Relaxed structures: amorphous Sn50Hf30Si20 oxide

A learned potential made each cell by melting and quenching, and DFT then relaxed it at 0 K.

A cell of the glass, with its volume free (Hf10O68Si7Sn17), relaxed in r2SCAN+rVV10:
102
Lattice="10.8011 0 0 0 10.8011 0 0 0 10.8011" pbc="T T T"
O 3.475 3.618 0.063
O 5.71 9.511 0.117
O 2.776 9.865 0.331
O 7.846 8.43 0.452
O 2.674 6.548 0.592
O 1.61 1.5 0.772
Hf 0.59 10.436 0.77
O 10.324 6.136 0.932
Sn 4.234 5.246 0.986
O 0.967 8.35 1.042
O 8.094 3.049 1.248
Si 9.663 2.814 1.274
O 1.477 4.334 1.279
O 4.914 7.145 1.312
O 4.346 1.053 1.496
O 9.955 1.252 1.638
O 6.032 4.517 1.645
Sn 3.09 8.296 1.61
O 9.752 9.604 1.77
Hf 6.434 8.342 1.932
Sn 9.924 7.667 2.034
Sn 2.623 1.302 2.535
O 7.003 10.337 2.531
O 4.642 9.361 2.635
O 10.175 3.655 2.705
O 8.097 7.25 2.669
Si 0.984 4.136 2.762
Hf 8.851 0.134 2.942
O 1.421 10.518 2.859
O 4.158 4.422 3.053
O 6.154 2.323 3.208
Si 5.791 3.9 3.269
Sn 5.413 0.479 3.385
O 1.873 2.936 3.448
O 2.617 8.128 3.592
O 0.031 7.796 3.842
O 7.164 4.711 3.883
O 1.32 5.228 3.942
O 5.827 7.306 3.856
O 3.648 0.897 4.142
O 8.602 1.664 4.274
O 9.962 10.274 4.423
Sn 8.807 3.651 4.581
Hf 7.65 6.842 4.608
Sn 4.374 8.52 4.601
Hf 1.087 9.516 4.65
O 9.407 5.598 4.775
O 7.887 8.807 4.81
Hf 3.073 4.177 4.932
O 5.165 3.719 5.112
O 5.615 10.058 5.085
O 3.873 6.071 5.419
Sn 0.311 6.429 5.357
O 0.744 0.475 5.93
O 10.16 2.93 5.926
O 2.908 9.196 5.879
Hf 9.499 0.787 6.011
O 2.708 2.633 6.019
O 7.686 3.609 6.276
O 0.531 8.167 6.321
Si 6.102 3.817 6.447
O 1.584 5.346 6.518
O 7.918 7.165 6.635
O 5.284 7.961 6.558
Hf 7.131 9.265 6.556
O 7.285 0.494 6.721
Si 4.722 6.44 6.733
O 5.886 5.356 7.038
O 9.256 9.782 7.088
Sn 1.889 1.477 7.323
O 5.693 2.693 7.548
O 3.502 4.265 7.811
O 9.749 5.371 7.767
Sn 9.701 3.445 7.914
Si 2.413 5.425 7.925
O 3.536 6.728 7.898
Sn 3.137 8.956 7.87
O 9.306 1.507 7.95
O 1.752 10.425 8.059
Sn 0.008 9.219 8.203
O 0.806 2.82 8.4
Sn 7.297 1.407 8.527
Sn 8.4 6.714 8.507
O 4.554 10.074 8.592
O 7.154 8.46 8.679
O 1.67 8.066 8.929
O 3.032 1.766 9.145
Sn 4.539 3.189 9.15
O 7.908 3.277 9.122
O 10.03 7.641 9.223
O 1.568 5.224 9.291
O 10.655 10.34 9.838
O 7.762 10.763 9.784
O 5.692 1.668 9.892
O 5.457 4.819 9.944
Si 7.151 9.317 10.094
O 7.997 5.951 10.238
Sn 4.35 0.173 10.429
Hf 1.555 3.112 10.356
Hf 0.835 6.79 10.396
O 10.354 3.25 10.702
Sn 7.224 4.276 10.773

A cell of the glass, with its volume free (Hf10O68Si7Sn17), relaxed in r2SCAN+rVV10:
102
Lattice="11.1907 0 0 0 11.1907 0 0 0 11.1907" pbc="T T T"
Si 9.049 10.766 0.04
O 2.257 10.375 0.239
O 10.896 5.603 0.344
Sn 1.566 6.598 0.333
O 3.512 2.025 0.443
O 10.019 2.937 0.395
O 10.658 11.031 0.358
Hf 4.322 9.592 0.453
O 5.686 5.916 0.64
Sn 9.089 6.355 0.765
Sn 2.811 3.682 1.338
Sn 0.686 9.738 1.32
O 8.485 9.925 1.257
Hf 0.15 1.703 1.509
O 6.235 2.443 1.547
Hf 8.315 2.82 1.539
O 8.293 4.752 1.458
O 2.778 5.67 1.607
O 4.179 8.085 1.59
O 4.858 11.019 1.732
O 1.543 8.018 1.765
O 1.264 3.068 2.263
Hf 4.663 6.254 2.268
O 8.425 7.423 2.262
O 0.893 0.119 2.639
O 9.885 2.163 2.766
O 4.121 3.997 2.788
O 10.718 9.002 2.945
O 6.249 5.104 3.177
O 0.536 5.922 3.237
Hf 8.485 9.437 3.168
Si 5.295 10.905 3.29
O 6.787 10.345 3.444
Sn 5.763 3.141 3.481
O 7.705 2.652 3.567
O 5.795 7.552 3.576
Sn 1.325 7.661 3.8
O 9.425 11.08 3.799
Sn 7.582 6.374 3.857
O 3.328 7.219 4.01
O 4.313 9.824 4.014
O 5.202 1.167 4.144
O 9.244 5.279 4.156
Si 4.555 8.272 4.403
Sn 0.084 10.521 4.408
Si 10.796 5.55 4.522
Hf 9.171 1.741 4.738
O 8.309 8.043 4.794
O 1.615 9.341 4.764
O 10.994 7.005 5.353
O 5.916 3.358 5.544
O 0.285 4.445 5.497
O 7.791 0.743 5.712
O 6.752 5.916 5.705
O 10.935 0.834 5.794
O 10.136 9.607 5.937
O 4.861 8.233 5.979
Sn 6.071 1.456 6.157
O 9.165 3.216 6.213
Hf 9.447 7.782 6.478
Sn 7.517 4.332 6.704
O 9.127 5.723 6.989
Sn 5.982 7.138 7.103
O 4.803 0.563 7.296
Sn 10.636 4.402 7.293
Hf 10.617 10.845 7.528
O 7.717 7.952 7.718
O 6.968 2.672 7.761
O 3.294 5.609 8.054
O 10.573 8.552 8.096
O 6.465 5.408 8.194
O 1.95 7.869 8.255
O 9.363 0.833 8.364
O 0.943 3.526 8.367
O 6.422 10.067 8.357
O 1.066 11.08 8.545
O 4.81 7.633 8.625
O 0.087 5.992 8.739
Si 5.308 11.143 8.722
Si 3.282 7.083 8.799
O 3.295 2.043 8.902
Si 0.44 7.595 8.88
O 9.561 3.662 8.981
Sn 2.905 3.929 8.952
Sn 8.185 2.088 9.258
Sn 7.348 8.761 9.554
O 6.136 1.076 9.665
O 4.062 10.723 9.688
Hf 2.231 0.658 9.895
O 8.953 9.843 9.903
O 4.697 4.06 10.083
Sn 6.4 5.271 10.18
Hf 11.155 3.842 10.267
O 7.964 6.764 10.325
O 3.13 7.093 10.408
O 7.239 3.413 10.547
O 0.419 7.987 10.498
O 1.938 4.516 10.697
O 0.972 2.029 10.756
Sn 5.347 2.34 10.966
O 6.076 9.06 10.961
O 8.368 1.071 11.127

A cell of the glass, with its volume free (Hf10O66Si6Sn17), relaxed in r2SCAN+rVV10:
99
Lattice="10.7024 0 0 0 10.7024 0 0 0 10.7024" pbc="T T T"
Hf 0.559 10.689 0.033
O 6.666 4.26 0.146
O 1.132 8.668 0.112
O 9.514 9.726 0.117
Sn 3.047 8.429 0.449
O 9.54 4.887 0.529
O 4.769 9.419 0.518
Sn 3.691 2.027 0.553
O 8.234 2.162 0.794
O 7.347 9.342 0.982
O 0.362 1.723 1.176
O 5.606 2.116 1.211
Si 5.875 9.343 1.685
O 4.673 4.914 1.811
O 9.322 7.213 1.786
O 2.741 2.725 2.103
Hf 9.264 9.087 2.111
Hf 6.291 3.73 2.216
O 1.47 5.353 2.22
Sn 10.232 5.576 2.319
O 3.171 7.909 2.357
O 5.796 7.934 2.503
O 0.317 10.131 2.547
O 5.642 10.634 2.675
O 10.026 3.617 2.856
O 7.657 5.055 2.875
Sn 1.01 2.072 3.027
Hf 2.986 4.81 3.39
Si 4.429 7.689 3.386
O 7.551 2.329 3.454
O 8.141 9.747 3.651
O 4.969 3.463 3.772
Si 9.067 2.807 3.921
O 4.368 6.228 4.021
Sn 6.848 0.472 4.098
O 9.977 1.523 4.077
O 10.191 8.487 4.115
Si 0.643 9.921 4.228
O 1.701 0.596 4.288
O 9.85 5.994 4.325
O 1.988 3.201 4.411
O 4.571 8.89 4.511
Sn 7.902 5.621 4.709
O 1.789 8.766 4.664
O 1.998 5.756 4.884
Si 5.431 3.349 5.304
O 8.798 3.777 5.262
Hf 0.699 7.081 5.265
O 6.024 1.797 5.505
O 7.386 7.308 5.636
O 6.372 4.627 5.736
O 10.45 10.255 5.702
Sn 8.816 8.944 5.753
O 7.29 10.293 5.901
Hf 2.272 1.894 5.973
Sn 3.364 8.967 6.023
O 4.05 3.343 6.167
O 0.522 2.121 6.685
O 10.008 7.534 6.731
O 2.539 10.638 6.664
O 4.402 7.382 6.86
O 1.835 7.78 7.027
O 8.509 1.7 7.128
Sn 8.762 3.693 7.322
Sn 6.585 0.8 7.372
Sn 6.277 6.782 7.376
O 4.89 10.497 7.364
O 10.478 4.668 7.494
Hf 10.288 0.63 7.572
O 2.486 4.821 7.942
O 7.792 5.49 7.862
O 9.171 9.573 7.922
O 2.872 2.011 8.007
O 6.128 2.735 8.131
Sn 4.173 3.521 8.197
O 6.705 8.494 8.197
Sn 3.09 6.792 8.335
O 4.984 5.483 8.453
Si 0.947 4.796 8.611
Hf 0.089 8.176 8.565
Hf 3.378 0.087 8.664
O 0.923 10.114 8.673
O 0.981 6.401 9.046
O 3.281 8.757 9.039
O 7.275 0.37 9.256
O 8.493 3.514 9.293
O 10.272 1.33 9.472
O 9.121 7.411 9.537
O 4.767 1.236 9.712
Sn 7.88 9.126 9.66
O 0.853 3.746 9.804
Sn 8.157 5.637 9.974
Hf 6.753 2.155 10.18
O 3.969 3.751 10.167
O 6.569 6.791 10.346
O 3.395 6.581 10.369
O 2.574 0.413 10.698
Sn 9.931 2.926 10.699
Sn 5.032 5.507 10.658

A cell of the glass, with its volume free (Hf10O66Si7Sn16), relaxed in r2SCAN+rVV10:
99
Lattice="10.7825 0 0 0 10.7825 0 0 0 10.7825" pbc="T T T"
Sn 1.633 7.33 0.331
O 6.645 8.064 0.443
Sn 2.964 2.396 0.737
O 9.518 3.776 0.728
Hf 8.44 7.151 0.652
O 2.964 8.773 0.709
O 4.415 6.538 0.772
O 3.608 4.233 0.893
Si 10.304 2.426 1.033
O 2.257 0.498 1.063
O 7.437 5.487 1.095
O 10.59 7.366 1.108
O 6.615 1.648 1.527
O 8.976 9.27 1.521
Hf 5.017 8.546 1.562
O 1.062 2.881 1.696
Hf 8.059 0.175 2.026
O 9.71 1.328 1.989
O 2.009 6.293 2.122
O 3.846 1.88 2.52
Sn 3.884 5.792 2.726
O 8.26 7.228 2.803
O 6.44 9.575 2.785
Sn 10.11 8.361 2.861
Sn 2.271 10.737 2.944
Sn 7.178 5.453 3.036
O 5.519 7.124 3.014
Hf 5.648 2.487 3.063
O 5.316 4.491 3.093
O 0.858 9.457 3.318
Si 1.395 3.01 3.381
O 3.655 9.386 3.385
O 7.616 3.517 3.456
O 2.62 4.13 3.558
O 1.569 1.508 3.907
O 8.254 0.59 3.969
O 0.205 3.905 4.045
O 10.615 6.896 4.148
Sn 1.347 5.664 4.192
Hf 6.936 8.374 4.346
O 3.052 6.74 4.479
O 9.049 8.848 4.637
O 5.994 1.83 4.851
O 7.18 6.215 4.922
Sn 7.929 2.794 5.287
Sn 3.2 8.74 5.328
O 9.82 1.974 5.554
O 5.241 8.166 5.58
Hf 8.974 0 5.717
O 4.197 10.709 5.808
O 8.883 4.548 5.925
O 7.112 9.842 5.86
O 1.804 10.227 5.892
Hf 10.101 7.55 6.04
O 1.877 2.815 6.214
O 0.792 5.437 6.151
Sn 0.007 3.523 6.412
O 6.578 3.989 6.39
O 1.305 7.917 6.426
Si 7.471 5.505 6.504
Sn 5.897 0.601 6.579
Sn 2.739 1.138 6.7
O 7.765 1.358 6.748
O 8.258 7.09 6.883
O 9.993 9.424 6.953
O 5.804 6.048 7.066
Si 5.143 7.523 7.102
O 3.515 7.593 7.194
O 4.534 2.151 7.291
O 3.152 4.939 7.361
Sn 4.905 4.134 7.548
O 0.581 0.92 7.788
Hf 1.889 6.37 7.778
Hf 1.056 9.579 7.838
O 10.424 6.743 7.931
O 7.951 5.295 8.214
O 2.997 10.492 8.209
O 5.695 8.318 8.337
O 10.434 3.64 8.365
Si 8.888 6.69 8.527
O 6.149 0.194 8.571
O 1.545 8.011 9.144
Si 0.716 1.172 9.393
O 7.24 2.961 9.424
O 8.397 8.051 9.369
O 4.974 4.721 9.464
Sn 8.911 3.983 9.603
Sn 6.777 9.302 9.607
O 2.067 2.016 9.727
O 0.978 10.373 9.811
O 2.493 5.848 9.897
O 9.335 5.94 10.008
Sn 6.36 1.444 10.231
Hf 3.198 10.453 10.197
O 10.326 1.754 10.315
O 4.387 1.514 10.396
Si 3.954 5.339 10.515
O 7.695 0.003 10.659
O 5.064 9.887 10.773

A cell of the glass, with its volume free (Hf10O68Si7Sn17), relaxed in r2SCAN+rVV10:
102
Lattice="10.744 0 0 0 10.744 0 0 0 10.744" pbc="T T T"
O 1.574 7.835 0.031
Sn 6.227 7.197 0.05
O 1.548 2.889 0.152
Sn 10.492 3.551 0.261
O 9.739 8.569 0.332
Si 4.122 9.648 0.262
O 4.461 8.075 0.497
O 7.879 5.904 0.572
Sn 0.803 9.586 0.654
O 6.452 2.528 0.779
O 5.309 10.624 0.799
O 0.002 5.556 0.948
Sn 8.428 9.968 0.988
O 2.788 10.075 1.191
O 10.171 0.268 1.276
Sn 1.978 6.322 1.318
O 8.956 3.147 1.473
O 7.088 8.514 1.484
Hf 7.274 4.323 1.715
O 5.669 5.636 1.657
O 2.936 4.75 2.164
O 7.851 0.617 2.277
Sn 5.874 1.157 2.278
O 0.393 3.518 2.505
Hf 9.942 1.753 2.829
O 3.133 7.312 2.815
O 0.949 9.419 2.759
O 1.399 1.418 2.865
O 3.946 1.636 2.874
O 0.582 6.903 2.961
Sn 2.716 10.729 3.094
O 6.459 3.011 3.189
Sn 10.339 5.193 3.203
O 9.046 8.812 3.245
O 8.313 5.242 3.266
Sn 4.566 5.914 3.273
Hf 2.364 3.206 3.504
Sn 7.018 8.655 3.556
O 5.721 10.266 3.554
Si 10.44 9.408 3.829
O 6.34 6.832 4.043
O 4.348 4.073 4.126
O 10.184 0.173 4.327
O 1.701 5.042 4.345
O 8.863 2.34 4.355
Sn 1.914 7.139 4.513
Si 5.687 3.228 4.617
O 3.346 9.865 4.698
O 0.676 2.731 4.858
O 0.418 8.604 5.072
O 9.983 5.164 5.185
O 3.856 6.794 5.186
O 5.472 1.799 5.306
Sn 8.005 5.601 5.372
O 6.416 4.357 5.525
O 6.909 9.193 5.467
Hf 5.209 10.483 5.623
Hf 10.044 1.675 5.83
O 2.773 3.062 5.82
Hf 1.05 4.36 6.203
O 8.699 7.346 6.197
O 1.209 6.538 6.339
Si 4.512 7.327 6.599
O 6.08 6.785 6.81
O 4.56 8.899 6.785
O 3.775 0.709 6.862
Sn 10.556 7.973 6.936
Si 3.539 2.333 7.036
O 0.484 0.451 7.132
O 10.35 3.328 7.085
O 7.929 4.904 7.346
O 8.621 1.51 7.376
Hf 7.315 8.455 7.429
O 6.63 10.45 7.472
O 4.598 3.434 7.599
O 1.69 8.643 7.74
O 9.252 9.345 7.689
O 3.794 6.517 7.786
Hf 5.917 4.935 7.893
O 1.803 4.739 8.082
Hf 2.277 10.569 8.115
O 2.517 2.065 8.334
Sn 8.781 3.355 8.327
O 10.73 6.902 8.649
Sn 9.786 0.358 8.652
Sn 2.032 6.779 8.696
O 6.859 3.437 9.124
O 7.946 7.313 9.094
Si 6.489 10.556 9.086
O 5.635 1.145 9.326
O 6.165 8.979 9.365
O 5.633 5.835 9.542
O 3.517 9.998 9.539
Sn 2.695 3.697 9.557
O 9.601 4.672 9.602
O 0.754 10.516 9.618
O 9.739 2.116 9.675
O 8.002 10.712 9.847
Si 5.793 2.576 10.037
Hf 9.427 6.668 10.208
O 4.411 3.291 10.33
O 2.66 5.639 10.27

A cell of the glass, with its volume free (Hf10O66Si6Sn17), relaxed in r2SCAN+rVV10:
99
Lattice="10.7686 0 0 0 10.7686 0 0 0 10.7686" pbc="T T T"
O 7.991 4.475 0.191
O 5.576 2.653 0.393
Hf 1.706 1.986 0.506
O 6.151 9.605 0.477
Si 7.723 6 0.696
Hf 7.598 2.566 0.883
Sn 5.137 0.673 1.102
O 8.754 9.219 1.105
O 3.767 4.277 1.172
O 6.134 6.035 1.202
O 0.398 0.586 1.319
Sn 5.165 8.067 1.456
Sn 10.707 9.367 1.748
O 3.283 1.257 1.778
O 8.659 6.349 1.969
O 1.685 5.982 2.226
O 1.909 9.2 2.167
O 6.747 0.997 2.269
O 8.902 2.481 2.388
O 1.159 2.851 2.501
O 4.621 9.906 2.452
Sn 5.046 4.948 2.572
Hf 7.591 9.976 2.636
O 6.622 3.602 2.662
O 4.109 6.937 2.679
O 6.701 8.109 2.722
Sn 10.523 1.519 3.087
O 10.667 7.741 3.098
O 9.51 10.493 3.141
Si 9.637 6.441 3.268
Sn 2.925 10.681 3.313
Sn 2.219 7.502 3.37
Sn 1.609 4.511 3.516
O 10.316 5.027 3.693
O 3.706 4.242 3.934
Sn 7.719 2.806 4.128
O 1.229 0.699 4.172
O 6.028 5.599 4.303
O 8.645 6.929 4.512
O 2.822 9.066 4.562
O 7.374 9.499 4.563
Sn 6.604 7.515 4.677
O 3.632 1.271 4.827
O 9.628 2.361 4.765
O 2.307 6.118 4.954
O 6.836 1.336 5.127
O 1.362 3.605 5.409
O 4.7 7.436 5.469
Hf 4.282 5.43 5.557
O 8.067 4.089 5.797
Sn 1.923 1.624 5.924
O 10.559 5.981 6.145
O 5.263 10.111 6.095
Sn 5.105 1.418 6.218
O 5.487 3.477 6.186
Sn 10.182 3.746 6.154
Sn 9.349 7.491 6.435
O 9.565 9.445 6.391
O 7.396 7.916 6.548
Hf 3.512 8.923 6.539
Hf 7.356 10.134 6.471
O 1.615 10.517 6.667
Si 6.819 4.112 6.93
O 1.927 7.858 7.014
O 8.689 0.863 7.082
O 0.277 1.992 7.064
O 3.42 5.266 7.305
O 6.329 5.612 7.257
Hf 1.598 5.989 7.255
Sn 10.606 0.045 7.516
O 3.417 1.818 7.46
O 6.163 0.814 7.87
O 4.852 7.978 7.944
O 10.553 4.449 8.001
O 7.431 3.382 8.216
O 3.595 10.195 8.204
O 9.774 7.686 8.549
O 7.22 9.415 8.56
Sn 7.883 1.491 8.769
Si 3.195 0.953 8.93
Hf 5.638 6.451 9
O 1.389 6.437 9.197
Hf 5.282 9.546 9.205
O 9.651 10.546 9.235
O 1.681 0.819 9.518
O 4.974 4.732 9.601
Si 0.074 7.108 9.752
O 3.306 2.588 9.936
Sn 10 4.154 9.88
Hf 8.659 8.963 9.875
O 4.338 0.393 10.084
O 9.13 2.411 10.111
O 7.45 7.007 10.133
O 4.664 7.806 10.312
O 7.253 0.888 10.528
O 9.923 6.013 10.513
Si 4.375 3.63 10.595
O 0.851 3.608 10.736
O 0.045 8.446 10.668
